Relaxed structures from a DFT study of Cr on N's site in free-standing monolayer h-BN

They can include metastable forms and reference structures, such as a clean host or a free molecule. Learned potentials proposed many of the starting structures, and made any amorphous part.

A slab (B81CrN80, charge +1, net moment 4 μB), relaxed in HSE06:
162
Lattice="22.4557 0 0 -11.2278 19.4472 0 0 0 16" pbc="T T F"
B 9.977 0.001 6.924
B 12.467 -0.001 6.895
N 9.982 1.442 6.91
N 12.474 1.44 6.895
N 14.966 1.438 6.923
B 8.74 2.166 6.929
B 11.229 2.163 6.898
B 13.718 2.162 6.911
N 8.742 3.606 6.913
N 11.234 3.604 6.897
N 13.728 3.601 6.926
B 7.501 4.33 6.938
B 9.989 4.327 6.899
B 12.48 4.325 6.913
N 7.497 5.769 6.918
N 9.99 5.767 6.897
N 12.483 5.764 6.924
B 6.253 6.491 6.938
B 8.744 6.489 6.9
B 11.236 6.487 6.911
N 6.246 7.929 6.913
N 8.741 7.929 6.897
N 11.236 7.927 6.922
B 4.998 8.647 6.929
B 7.494 8.648 6.899
B 9.988 8.648 6.911
N 4.992 10.085 6.91
N 7.49 10.088 6.897
N 9.986 10.089 6.924
B 3.742 10.8 6.924
B 6.24 10.803 6.897
B 8.738 10.806 6.912
N 3.738 12.24 6.907
N 6.237 12.244 6.895
N 8.735 12.248 6.926
B 2.489 12.958 6.919
B 4.985 12.958 6.895
B 7.483 12.96 6.911
N -0.008 14.401 6.946
N 2.487 14.4 6.903
N 4.983 14.4 6.89
N 7.481 14.402 6.922
B 1.239 15.12 6.916
B 3.733 15.118 6.891
B 6.228 15.115 6.906
N 1.239 16.562 6.903
N 3.733 16.561 6.888
N 6.226 16.558 6.917
B -0.009 17.284 6.919
B 2.484 17.282 6.891
B 4.975 17.278 6.903
N -0.006 18.726 6.907
N 2.487 18.724 6.891
N 4.978 18.721 6.917
B 3.728 19.444 6.906
B 7.485 0.005 7
N 7.492 1.445 6.976
N 17.455 1.433 7.003
B 6.256 2.171 7.025
B 16.205 2.159 6.97
N 6.253 3.61 6.999
N 16.223 3.597 6.999
B 14.972 4.322 6.967
N 5.005 5.772 6.999
N 14.978 5.76 6.985
B 3.761 6.493 7.026
B 13.728 6.484 6.959
B 16.223 6.479 7.031
N 3.75 7.926 6.976
N 13.73 7.924 6.974
N 16.224 7.918 7.037
B 2.499 8.64 7
B 12.482 8.647 6.955
B 14.975 8.644 7.011
N -0.001 10.072 7.024
N 2.494 10.078 6.963
N 12.48 10.089 6.974
N 14.973 10.085 7.024
B -6.236 10.805 7.046
B -1.249 10.797 7.029
B 1.245 10.797 6.979
B 11.232 10.808 6.959
B 13.726 10.808 7.011
N -3.747 12.242 7.042
N -1.253 12.238 7.003
N 1.242 12.237 6.951
N 11.23 12.252 6.985
N 13.722 12.252 7.037
B -2.5 12.962 7.016
B -0.006 12.959 6.966
B 9.981 12.966 6.967
B 12.475 12.971 7.031
N -2.504 14.404 7.003
N 9.979 14.412 6.998
B -3.75 15.128 7.029
B -1.255 15.123 6.966
B 8.725 15.115 6.97
N -3.753 16.571 7.024
N -1.256 16.565 6.951
N 8.721 16.561 7.003
B -2.502 17.288 6.979
B 7.466 17.268 6.97
N -2.501 18.729 6.963
N 7.462 18.714 7.006
B 6.212 19.439 6.97
B 4.993 0.014 7.142
N 5.007 1.452 7.122
B 18.684 2.154 7.096
N 18.723 3.584 7.13
B 5.017 4.337 7.059
B 17.466 4.316 7.064
N 2.514 5.771 7.123
N 17.475 5.751 7.075
B -3.733 6.465 7.114
B 1.261 6.478 7.143
N -3.734 7.905 7.092
N -1.242 7.902 7.11
N 1.252 7.912 7.068
B -4.985 8.636 7.062
B -2.49 8.631 7.087
B 0.003 8.634 7.068
N -4.988 10.078 7.057
N -2.495 10.072 7.058
B -3.742 10.799 7.053
N -6.242 12.249 7.057
B -7.489 12.973 7.062
B -4.994 12.967 7.053
N -7.497 14.421 7.092
N -5 14.412 7.058
N 12.47 14.419 7.075
B -8.743 15.143 7.113
B -6.246 15.136 7.087
B 11.224 15.129 7.064
N -6.253 16.582 7.109
N 11.218 16.584 7.131
B -4.997 17.294 7.068
B 9.96 17.265 7.096
N -4.998 18.736 7.068
B 8.684 19.419 7.121
N 19.936 1.414 7.185
N 3.774 3.619 7.203
B 19.974 4.291 7.21
N -2.478 5.727 7.177
N 0.013 5.736 7.226
B -1.236 6.465 7.17
N -8.754 16.598 7.176
B -7.495 17.305 7.169
B 12.456 17.313 7.211
N 9.945 18.719 7.186
N -7.501 18.752 7.225
B 3.787 2.185 7.257
N -1.21 3.532 7.343
B 2.539 4.348 7.258
N -10.022 18.793 7.345
B 2.504 0.04 7.374
B 21.152 2.101 7.371
B 0.039 4.309 7.374
B 11.148 19.428 7.374
N 2.549 1.473 7.502
N 1.303 3.632 7.503
B 1.414 2.257 7.878
Cr -0.063 1.405 9.112

A slab (B81CrN80, charge +1, net moment 6 μB), relaxed in HSE06:
162
Lattice="22.4557 0 0 -11.2278 19.4472 0 0 0 16" pbc="T T F"
B 4.992 0.001 6.941
B 7.485 0.002 6.928
B 9.98 0.001 6.92
B 12.476 0.001 6.915
B 14.971 0.002 6.913
B 17.464 0.001 6.924
N 4.973 1.441 6.946
N 7.478 1.442 6.931
N 9.978 1.442 6.925
N 12.478 1.442 6.922
N 14.978 1.442 6.923
N 17.483 1.441 6.936
B 6.234 2.162 6.936
B 8.731 2.162 6.927
B 11.228 2.162 6.924
B 13.725 2.162 6.924
B 16.222 2.162 6.931
N 6.231 3.6 6.934
N 8.73 3.601 6.927
N 11.228 3.602 6.927
N 13.726 3.601 6.93
N 16.225 3.6 6.938
B 4.99 4.322 6.936
B 7.485 4.322 6.926
B 9.98 4.322 6.926
B 12.476 4.322 6.928
B 14.971 4.322 6.933
B 17.466 4.321 6.944
N -2.487 5.747 6.936
N 2.488 5.747 6.926
N 0 5.755 6.928
N 4.985 5.757 6.921
N 7.483 5.761 6.919
N 9.98 5.762 6.923
N 12.476 5.762 6.929
N 14.973 5.761 6.934
N 17.47 5.757 6.937
B -3.741 6.478 6.931
B -1.249 6.483 6.923
B 1.249 6.483 6.917
B 3.742 6.478 6.914
B 6.238 6.482 6.914
B 8.733 6.483 6.917
B 11.228 6.483 6.924
B 13.723 6.483 6.93
B 16.218 6.482 6.933
N -3.74 7.915 6.922
N -1.247 7.916 6.91
N 1.247 7.916 6.902
N 3.74 7.915 6.9
N 6.236 7.92 6.903
N 8.732 7.922 6.911
N 11.228 7.923 6.922
N 13.724 7.922 6.929
N 16.22 7.92 6.93
B -4.99 8.641 6.924
B -2.496 8.642 6.913
B 0 8.642 6.901
B 2.496 8.642 6.895
B 4.99 8.641 6.896
B 7.486 8.643 6.903
B 9.981 8.643 6.914
B 12.475 8.643 6.924
B 14.97 8.643 6.928
N -4.99 10.081 6.922
N -2.495 10.08 6.909
N 0 10.079 6.895
N 2.495 10.08 6.888
N 4.99 10.081 6.889
N 7.486 10.083 6.898
N 9.981 10.085 6.911
N 12.475 10.085 6.923
N 14.97 10.083 6.927
B -6.239 10.803 6.924
B -3.744 10.803 6.915
B -1.248 10.803 6.9
B 1.248 10.803 6.889
B 3.744 10.803 6.885
B 6.239 10.803 6.891
B 8.734 10.804 6.903
B 11.228 10.804 6.918
B 13.722 10.804 6.926
N -6.24 12.246 6.925
N -3.744 12.244 6.914
N -1.248 12.243 6.9
N 1.248 12.243 6.888
N 3.744 12.244 6.883
N 6.24 12.246 6.889
N 8.735 12.247 6.903
N 11.228 12.248 6.92
N 13.721 12.247 6.927
B -7.487 12.966 6.927
B -4.991 12.964 6.92
B -2.496 12.964 6.908
B 0 12.964 6.894
B 2.496 12.964 6.885
B 4.992 12.964 6.885
B 7.487 12.966 6.896
B 9.981 12.965 6.914
B 12.475 12.965 6.926
N -7.49 14.411 6.931
N -4.994 14.407 6.922
N -2.497 14.406 6.91
N 0 14.405 6.897
N 2.497 14.406 6.887
N 4.994 14.407 6.888
N 7.491 14.411 6.9
N 9.983 14.412 6.921
N 12.473 14.412 6.934
B -8.736 15.129 6.936
B -6.239 15.125 6.928
B -3.744 15.126 6.918
B -1.248 15.126 6.905
B 1.248 15.126 6.894
B 3.744 15.126 6.889
B 6.239 15.125 6.895
B 8.736 15.129 6.914
B 11.228 15.126 6.936
N -8.742 16.58 6.946
N -6.243 16.57 6.932
N -3.746 16.568 6.921
N -1.249 16.567 6.91
N 1.249 16.568 6.9
N 3.746 16.568 6.895
N 6.243 16.57 6.902
N 8.742 16.58 6.926
B -7.485 17.285 6.941
B -4.991 17.287 6.928
B -2.496 17.287 6.918
B 0 17.287 6.908
B 2.496 17.287 6.9
B 4.991 17.287 6.901
B 7.486 17.285 6.917
N -7.492 18.731 6.948
N -4.996 18.73 6.932
N -2.498 18.729 6.923
N 0 18.729 6.914
N 2.498 18.729 6.909
N 4.996 18.73 6.911
N 7.492 18.731 6.929
B -0.001 0.015 7.049
N 2.459 1.433 6.993
N 19.997 1.433 6.986
B -1.234 2.153 7.047
B 3.735 2.163 6.963
B 18.721 2.163 6.958
N -1.223 3.573 6.985
N 1.223 3.574 6.985
N 3.731 3.594 6.957
N 18.725 3.594 6.96
B 0 4.332 6.959
B 2.493 4.314 6.953
B 19.963 4.313 6.957
N 11.228 16.58 6.956
B 9.986 17.292 6.952
B 12.469 17.292 6.962
N -9.992 18.763 6.991
N 9.992 18.762 6.984
B -8.723 19.442 6.971
B 8.723 19.442 6.959
B 1.235 2.154 7.053
Cr 0.001 1.443 9.117

A slab (B81CrN80, charge +1, net moment 4 μB), relaxed in HSE06:
162
Lattice="22.4557 0 0 -11.2278 19.4472 0 0 0 16" pbc="T T F"
B 9.976 0.001 6.929
B 12.467 -0.001 6.892
N 9.982 1.442 6.915
N 12.474 1.44 6.893
N 14.966 1.438 6.916
B 8.74 2.166 6.938
B 11.228 2.163 6.899
B 13.718 2.162 6.907
N 8.742 3.606 6.923
N 11.234 3.603 6.9
N 13.727 3.601 6.924
B 9.989 4.327 6.906
B 12.479 4.325 6.915
N 7.496 5.769 6.931
N 9.989 5.767 6.905
N 12.483 5.764 6.929
B 8.744 6.489 6.91
B 11.236 6.487 6.918
N 6.246 7.928 6.925
N 8.741 7.928 6.906
N 11.235 7.927 6.93
B 4.998 8.647 6.941
B 7.494 8.648 6.908
B 9.988 8.648 6.919
N 4.992 10.084 6.919
N 7.49 10.088 6.903
N 9.986 10.089 6.93
B 3.742 10.8 6.932
B 6.24 10.803 6.903
B 8.737 10.806 6.917
N 3.738 12.24 6.912
N 6.237 12.243 6.897
N 8.735 12.248 6.927
B 2.489 12.958 6.924
B 4.985 12.958 6.895
B 7.483 12.96 6.911
N 2.487 14.4 6.905
N 4.983 14.4 6.887
N 7.481 14.402 6.918
B 1.239 15.12 6.919
B 3.733 15.118 6.888
B 6.228 15.115 6.9
N 1.239 16.562 6.904
N 3.733 16.561 6.882
N 6.227 16.558 6.909
B -0.009 17.284 6.921
B 2.484 17.282 6.887
B 4.975 17.278 6.895
N -0.006 18.726 6.908
N 2.487 18.724 6.885
N 4.978 18.721 6.908
B 3.728 19.444 6.898
B 7.485 0.005 7.011
N 7.491 1.445 6.988
N 17.455 1.433 6.995
B 6.256 2.171 7.041
B 16.205 2.159 6.963
N 6.253 3.609 7.015
N 16.223 3.597 6.994
B 7.5 4.33 6.951
B 14.972 4.322 6.966
N 5.005 5.771 7.016
N 14.978 5.76 6.988
B 3.761 6.493 7.043
B 6.252 6.491 6.952
B 13.728 6.484 6.964
B 16.223 6.479 7.035
N 3.75 7.926 6.991
N 13.729 7.924 6.982
N 16.224 7.918 7.045
B 2.499 8.64 7.014
B 12.481 8.647 6.963
B 14.975 8.643 7.02
N -0.001 10.072 7.037
N 2.494 10.078 6.974
N 12.48 10.088 6.983
N 14.973 10.085 7.035
B -1.249 10.797 7.042
B 1.245 10.797 6.99
B 11.232 10.808 6.965
B 13.725 10.808 7.02
N -1.253 12.238 7.016
N 1.242 12.237 6.96
N 11.23 12.252 6.99
N 13.721 12.252 7.046
B -2.5 12.962 7.029
B -0.006 12.959 6.976
B 9.981 12.966 6.968
B 12.475 12.97 7.036
N -2.504 14.404 7.015
N -0.008 14.401 6.954
N 9.979 14.412 6.997
B -3.75 15.128 7.04
B -1.255 15.123 6.975
B 8.725 15.115 6.966
N -3.753 16.571 7.035
N -1.256 16.565 6.958
N 8.721 16.561 6.996
B -2.502 17.288 6.987
B 7.466 17.268 6.962
N -2.501 18.729 6.971
N 7.463 18.714 6.998
B 6.212 19.439 6.961
N 5.007 1.452 7.138
B 18.684 2.154 7.091
N 18.723 3.584 7.127
B 5.017 4.337 7.077
B 17.466 4.316 7.062
N 2.514 5.77 7.14
N 17.475 5.751 7.077
B -3.733 6.465 7.118
N -3.735 7.905 7.101
N -1.242 7.901 7.12
N 1.251 7.912 7.082
B -4.985 8.636 7.072
B -2.49 8.631 7.098
B 0.003 8.634 7.081
N -4.989 10.077 7.069
N -2.495 10.072 7.071
B -6.237 10.804 7.058
B -3.743 10.799 7.066
N -6.242 12.249 7.069
N -3.747 12.242 7.056
B -7.489 12.973 7.072
B -4.994 12.967 7.066
N -7.497 14.421 7.101
N -5 14.412 7.07
N 12.47 14.419 7.077
B -8.743 15.143 7.118
B -6.246 15.136 7.097
B 11.224 15.129 7.063
N -6.253 16.582 7.118
N 11.218 16.584 7.128
B -4.997 17.294 7.079
B 9.96 17.265 7.092
N -4.998 18.736 7.079
B 8.684 19.419 7.116
B 4.993 0.014 7.155
N 19.936 1.414 7.183
N 3.774 3.619 7.223
B 19.974 4.291 7.211
N -2.478 5.727 7.18
N 0.013 5.735 7.236
B -1.236 6.464 7.177
B 1.261 6.478 7.157
N -8.755 16.598 7.18
B -7.495 17.305 7.176
B 12.455 17.313 7.21
N 9.945 18.719 7.183
N -7.502 18.751 7.235
B 3.787 2.185 7.274
N -1.211 3.532 7.345
B 2.538 4.348 7.275
N -10.022 18.793 7.344
B 2.504 0.04 7.382
B 21.151 2.101 7.375
B 0.039 4.309 7.382
B 11.148 19.427 7.374
N 2.548 1.472 7.516
N 1.301 3.631 7.516
B 1.41 2.255 7.889
Cr -0.071 1.399 9.118

A slab (B81CrN80, net moment 3 μB), relaxed in HSE06:
162
Lattice="22.4557 0 0 -11.2278 19.4472 0 0 0 16" pbc="T T F"
N 9.98 5.762 6.843
N 12.476 5.762 6.847
B 11.228 6.482 6.837
N 8.732 7.923 6.839
N 11.228 7.923 6.831
N 13.724 7.923 6.847
B 7.484 8.643 6.848
B 9.98 8.643 6.833
B 12.476 8.643 6.837
N 7.485 10.084 6.844
N 9.98 10.084 6.84
N 12.476 10.084 6.844
B 8.733 10.805 6.85
B 7.482 0 6.943
B 9.979 0 6.881
B 12.477 0 6.881
B 14.974 0 6.943
N 7.484 1.44 6.938
N 9.98 1.44 6.876
N 12.476 1.44 6.876
N 14.971 1.44 6.941
B 8.732 2.16 6.895
B 11.228 2.16 6.866
B 13.724 2.16 6.898
N 8.732 3.601 6.881
N 11.228 3.601 6.855
N 13.724 3.601 6.886
B 7.484 4.321 6.909
B 9.98 4.321 6.857
B 12.476 4.321 6.859
B 14.972 4.321 6.916
N 7.484 5.762 6.884
N 14.971 5.762 6.893
B 6.236 6.481 6.905
B 8.732 6.482 6.852
B 13.724 6.482 6.859
B 16.219 6.481 6.916
N -3.742 7.922 6.939
N 3.742 7.922 6.928
N 6.237 7.922 6.873
N 16.219 7.922 6.885
B -4.989 8.642 6.897
B -2.494 8.64 6.94
B 2.494 8.64 6.932
B 4.989 8.642 6.885
B 14.971 8.643 6.86
N -4.99 10.083 6.876
N -2.494 10.081 6.899
N 0 10.081 6.908
N 2.494 10.081 6.89
N 4.99 10.083 6.863
N 14.971 10.084 6.856
B -6.237 10.804 6.867
B -3.742 10.803 6.88
B -1.247 10.802 6.891
B 1.247 10.802 6.887
B 3.742 10.803 6.869
B 6.237 10.804 6.854
B 11.228 10.805 6.853
B 13.723 10.805 6.858
N -6.238 12.245 6.877
N -3.743 12.244 6.873
N -1.247 12.243 6.871
N 1.248 12.243 6.866
N 3.743 12.244 6.861
N 6.238 12.245 6.864
N 8.733 12.246 6.875
N 11.228 12.246 6.887
N 13.723 12.246 6.883
B -7.485 12.966 6.897
B -4.99 12.966 6.882
B -2.495 12.965 6.871
B 0 12.964 6.865
B 2.495 12.965 6.863
B 4.991 12.966 6.87
B 7.485 12.966 6.887
B 9.981 12.966 6.908
B 12.475 12.966 6.912
N -7.486 14.406 6.94
N -4.992 14.407 6.902
N -2.496 14.406 6.874
N 0 14.405 6.862
N 2.496 14.406 6.867
N 4.992 14.407 6.892
N 7.486 14.406 6.932
B -6.239 15.128 6.944
B -3.744 15.127 6.896
B -1.248 15.126 6.869
B 1.248 15.126 6.866
B 3.744 15.127 6.889
B 6.24 15.128 6.935
N -3.745 16.567 6.916
N -1.248 16.567 6.874
N 1.248 16.567 6.872
N 3.745 16.567 6.91
B -2.497 17.287 6.896
B 0 17.286 6.872
B 2.497 17.287 6.893
N -2.497 18.727 6.901
N 0 18.727 6.873
N 2.497 18.727 6.9
B 6.237 2.161 6.996
B 16.218 2.161 7
N 6.238 3.601 6.975
N 16.218 3.601 6.981
B 4.99 4.321 7.032
B 17.466 4.321 7.04
N 4.99 5.762 6.971
N 17.466 5.762 6.981
B -3.742 6.482 6.999
B 3.742 6.482 6.99
N -1.246 7.918 6.99
N 1.247 7.918 6.986
B 0 8.64 6.962
N 9.981 14.406 6.974
N 12.475 14.406 6.977
B -8.733 15.126 6.998
B 8.733 15.126 6.993
B 11.228 15.126 7.035
N -6.241 16.569 6.996
N 6.241 16.569 6.99
B -4.993 17.288 6.969
B 4.993 17.288 6.965
N -4.994 18.728 6.995
N 4.994 18.728 6.994
B 4.987 0.001 7.09
B 17.469 0.001 7.091
N 4.993 1.441 7.09
N 17.463 1.441 7.094
N -2.497 5.764 7.091
N 2.497 5.764 7.085
B -1.246 6.478 7.087
B 1.247 6.478 7.084
N -8.732 16.563 7.092
N 8.732 16.563 7.089
B -7.488 17.289 7.091
B 7.488 17.289 7.088
B 3.751 2.162 7.225
B 18.704 2.162 7.228
N 3.748 3.605 7.168
N 18.707 3.605 7.174
B -2.5 4.328 7.227
B 2.5 4.328 7.222
N 0 5.756 7.18
N 11.228 16.56 7.171
B -9.977 17.279 7.226
B 9.977 17.278 7.225
N -7.49 18.73 7.183
N 7.49 18.73 7.183
B 2.497 -0.001 7.393
B 19.958 -0.001 7.394
B 0 4.324 7.391
N 2.522 1.448 7.463
N 19.934 1.448 7.465
N -1.267 3.62 7.463
N 1.267 3.621 7.461
N -9.973 18.701 7.462
N 9.973 18.701 7.463
B 1.34 2.214 7.823
B 21.117 2.214 7.824
B 11.228 19.343 7.819
Cr 0.001 1.44 9.169

A slab (B81CrN80, net moment 5 μB), relaxed in HSE06:
162
Lattice="22.4557 0 0 -11.2278 19.4472 0 0 0 16" pbc="T T F"
N 12.474 1.439 6.841
N 14.967 1.433 6.837
B 13.723 2.158 6.84
N 13.733 3.599 6.847
B 6.24 10.805 6.849
B 8.739 10.813 6.849
N 3.735 12.236 6.843
N 6.235 12.244 6.836
N 8.736 12.255 6.847
B 2.485 12.954 6.845
B 4.982 12.957 6.833
B 7.483 12.966 6.839
N 2.481 14.395 6.834
N 4.977 14.396 6.825
N 7.477 14.406 6.837
B 1.233 15.117 6.842
B 3.727 15.115 6.825
B 6.223 15.114 6.828
N 1.232 16.559 6.837
N 3.724 16.555 6.82
N 6.215 16.552 6.827
B 2.478 17.278 6.827
B 4.969 17.274 6.822
B 7.458 17.269 6.846
N 2.48 18.72 6.828
N 4.966 18.714 6.826
B 1.236 19.444 6.839
B 3.725 19.44 6.829
B 6.209 19.433 6.845
B 7.477 0.008 6.936
B 9.972 0.001 6.873
N 7.491 1.448 6.941
N 9.982 1.443 6.874
N 17.46 1.423 6.865
N 19.951 1.395 6.939
B 16.218 2.15 6.854
B 18.716 2.133 6.906
B 8.738 2.167 6.904
B 11.23 2.162 6.856
N 8.746 3.608 6.901
N 11.238 3.604 6.856
N 16.234 3.589 6.867
N 18.744 3.565 6.917
B 7.501 4.331 6.94
B 9.992 4.327 6.873
B 12.487 4.323 6.851
B 14.985 4.315 6.858
B 17.492 4.298 6.892
N 17.489 5.737 6.897
N 7.502 5.772 6.919
N 9.995 5.769 6.868
N 12.49 5.765 6.853
N 14.987 5.756 6.865
B -3.708 6.437 6.917
B 6.254 6.491 6.935
B 8.747 6.491 6.882
B 11.242 6.488 6.857
B 13.739 6.482 6.859
B 16.239 6.469 6.881
N -3.724 7.888 6.909
N -1.236 7.887 6.929
N 3.752 7.923 6.929
N 6.25 7.931 6.894
N 8.746 7.932 6.866
N 11.241 7.93 6.856
N 13.736 7.925 6.864
N 16.233 7.912 6.885
B -4.973 8.624 6.896
B -2.482 8.616 6.911
B 0.004 8.62 6.925
B 2.498 8.632 6.921
B 4.998 8.645 6.894
B 14.984 8.642 6.876
B 7.496 8.651 6.869
B 9.992 8.653 6.857
B 12.488 8.651 6.861
N -4.985 10.072 6.895
N -2.494 10.063 6.898
N -0.002 10.065 6.896
N 2.493 10.073 6.883
N 4.993 10.084 6.863
N 7.493 10.091 6.852
N 9.989 10.095 6.853
N 12.483 10.094 6.866
N 14.976 10.087 6.883
B -6.233 10.807 6.892
B -3.74 10.794 6.896
B -1.25 10.789 6.89
B 1.243 10.79 6.879
B 3.74 10.796 6.862
B 11.235 10.818 6.862
B 13.729 10.817 6.879
N -3.751 12.24 6.894
N -1.256 12.233 6.879
N 1.238 12.233 6.86
N -6.245 12.254 6.899
N 11.231 12.262 6.869
N 13.72 12.263 6.89
B -7.493 12.989 6.902
B -4.998 12.972 6.9
B -2.504 12.96 6.885
B -0.01 12.955 6.865
B 9.982 12.981 6.861
B 12.474 12.99 6.887
N -7.507 14.439 6.919
N -5.007 14.417 6.907
N -2.509 14.403 6.884
N -0.014 14.397 6.857
N 9.978 14.425 6.871
N 12.465 14.438 6.905
B -3.757 15.131 6.9
B -1.261 15.122 6.869
B 8.723 15.131 6.857
B -8.755 15.179 6.927
B -6.255 15.15 6.922
B 11.22 15.161 6.898
N -6.263 16.594 6.943
N -3.76 16.573 6.909
N -1.262 16.564 6.869
N 8.715 16.57 6.867
N 11.212 16.611 6.923
B -5.008 17.302 6.94
B -2.509 17.289 6.892
B -0.014 17.283 6.852
B 9.957 17.303 6.909
N -2.505 18.73 6.897
N -0.011 18.724 6.851
N 7.444 18.703 6.854
N 9.936 18.741 6.941
B 8.676 19.414 6.899
B 4.977 0.021 7.036
B 22.321 0.161 7.01
B 21.28 1.965 7.007
B 6.249 2.173 7.003
N -1.165 3.462 7.025
N 6.258 3.613 7.006
B -2.43 4.231 6.958
N -2.456 5.692 6.95
N 0.021 5.715 7.038
N 5.01 5.773 7.001
B -1.222 6.437 6.965
B 1.259 6.46 7.023
B 3.759 6.486 6.994
N 1.253 7.904 6.953
N -8.774 16.635 6.961
B -7.512 17.331 6.978
B -10.026 17.388 6.966
N -5.004 18.741 6.968
N -10.06 18.869 7.032
N 5.002 1.458 7.069
B 5.015 4.336 7.071
N 2.516 5.764 7.059
N -7.516 18.769 7.051
B 2.469 0.068 7.176
B 3.77 2.184 7.225
N 3.779 3.623 7.211
B 0.046 4.265 7.168
B 2.529 4.334 7.219
N 2.535 1.478 7.424
N 1.299 3.618 7.419
B 1.383 2.241 7.864
Cr -0.115 1.375 9.18

A slab (B81CrN80, charge -1, net moment 2 μB), relaxed in r2SCAN+rVV10:
162
Lattice="22.4948 0 0 -11.2474 19.4811 0 0 0 16" pbc="T T F"
B 0 12.987 6.846
N -2.499 14.431 6.85
N 0 14.43 6.839
B -1.25 15.152 6.845
B 1.251 15.152 6.846
N -1.25 16.595 6.85
B 7.492 -0.001 6.926
B 9.996 -0.001 6.876
B 12.499 -0.001 6.876
B 15.003 -0.001 6.928
N 7.496 1.442 6.939
N 9.997 1.442 6.887
N 12.498 1.442 6.887
N 15 1.442 6.94
B 8.743 2.162 6.913
B 11.248 2.163 6.888
B 13.752 2.162 6.914
N 8.746 3.606 6.918
N 11.248 3.607 6.894
N 13.749 3.606 6.918
B 7.491 4.325 6.95
B 9.996 4.327 6.903
B 12.5 4.327 6.903
N 7.496 5.771 6.937
N 9.997 5.771 6.903
N 12.498 5.771 6.903
N 14.999 5.771 6.937
B 8.745 6.492 6.913
B 11.248 6.492 6.899
B 13.751 6.492 6.912
N -3.747 7.935 6.94
N 3.747 7.935 6.941
N 6.247 7.936 6.919
N 8.747 7.936 6.903
N 11.248 7.937 6.898
N 13.748 7.936 6.903
N 16.249 7.936 6.918
B -4.994 8.655 6.914
B -2.496 8.653 6.927
B 0 8.653 6.937
B 2.496 8.653 6.928
B 4.995 8.655 6.915
B 7.495 8.657 6.904
B 9.997 8.659 6.9
B 12.499 8.659 6.899
B 15 8.657 6.904
N -4.997 10.101 6.887
N -2.498 10.1 6.885
N 0 10.1 6.887
N 2.499 10.1 6.886
N 4.998 10.101 6.889
N 7.498 10.102 6.896
N 9.998 10.102 6.904
N 12.498 10.102 6.903
N 14.998 10.102 6.894
B -6.247 10.824 6.888
B -3.747 10.821 6.877
B -1.249 10.82 6.873
B 1.249 10.82 6.873
B 3.748 10.821 6.878
B 6.247 10.824 6.89
B 8.747 10.826 6.905
B 11.248 10.827 6.913
B 13.748 10.826 6.904
N -6.248 12.267 6.887
N -3.749 12.266 6.862
N -1.249 12.266 6.85
N 1.25 12.266 6.851
N 3.749 12.266 6.864
N 6.249 12.267 6.889
N 8.748 12.268 6.92
N 11.248 12.268 6.938
N 13.747 12.268 6.919
B -7.499 12.993 6.914
B -4.999 12.99 6.876
B -2.499 12.987 6.852
B 2.5 12.987 6.854
B 4.999 12.99 6.878
B 7.499 12.993 6.915
N -7.499 14.433 6.94
N -4.999 14.432 6.884
N 2.5 14.431 6.851
N 5 14.432 6.886
N 7.499 14.433 6.942
B -6.251 15.158 6.926
B -3.751 15.154 6.872
B 3.751 15.154 6.874
B 6.251 15.158 6.929
N -3.75 16.595 6.885
N 1.25 16.595 6.85
N 3.75 16.595 6.887
B -5.003 17.319 6.935
B -2.502 17.317 6.871
B 0 17.317 6.852
B 2.502 17.317 6.873
B 5.004 17.319 6.937
N -2.501 18.759 6.884
N 0 18.759 6.862
N 2.501 18.759 6.885
B 4.989 0.001 7.05
B 6.238 2.161 7
B 16.257 2.161 7.001
N 6.246 3.606 7
N 16.249 3.606 7.001
B 15.004 4.325 6.95
N 4.996 5.771 7.001
N 17.499 5.771 7.001
B -3.741 6.486 7.001
B 3.741 6.487 7.001
B 6.242 6.489 6.951
B 16.253 6.489 6.95
N -1.248 7.935 6.962
N 1.249 7.935 6.962
B 9.998 12.995 6.952
B 12.497 12.995 6.951
N 9.998 14.433 7.003
N 12.497 14.433 7.002
B -8.75 15.163 7.001
B 8.75 15.163 7.002
N -6.249 16.597 6.961
N 6.25 16.597 6.963
N -5.001 18.759 6.96
N 5.002 18.759 6.963
B 17.506 0 7.052
N 4.997 1.442 7.066
N 17.499 1.442 7.068
B 4.987 4.322 7.057
B 17.508 4.322 7.057
N -2.497 5.771 7.067
N 0 5.769 7.122
N 2.497 5.771 7.068
B -1.245 6.485 7.051
B 1.246 6.485 7.051
B 11.248 15.165 7.058
N -8.748 16.598 7.067
N 8.748 16.598 7.069
B -7.503 17.325 7.05
B 7.504 17.325 7.052
N -7.501 18.761 7.121
N 7.501 18.761 7.123
B 3.735 2.157 7.201
B 18.761 2.157 7.202
N 3.75 3.608 7.172
N 18.746 3.608 7.172
B -2.485 4.32 7.202
B 2.486 4.32 7.202
N 11.248 16.594 7.173
B -9.998 17.333 7.202
B 9.998 17.333 7.203
B 2.491 0.005 7.316
B 20.004 0.005 7.318
B 0 4.32 7.317
N 2.51 1.443 7.393
N 19.985 1.443 7.395
N -1.255 3.617 7.394
N 1.255 3.617 7.394
N -9.992 18.75 7.394
N 9.993 18.75 7.396
B 1.291 2.188 7.803
B 21.205 2.188 7.803
B 11.248 19.434 7.804
Cr 0.001 1.443 9.161
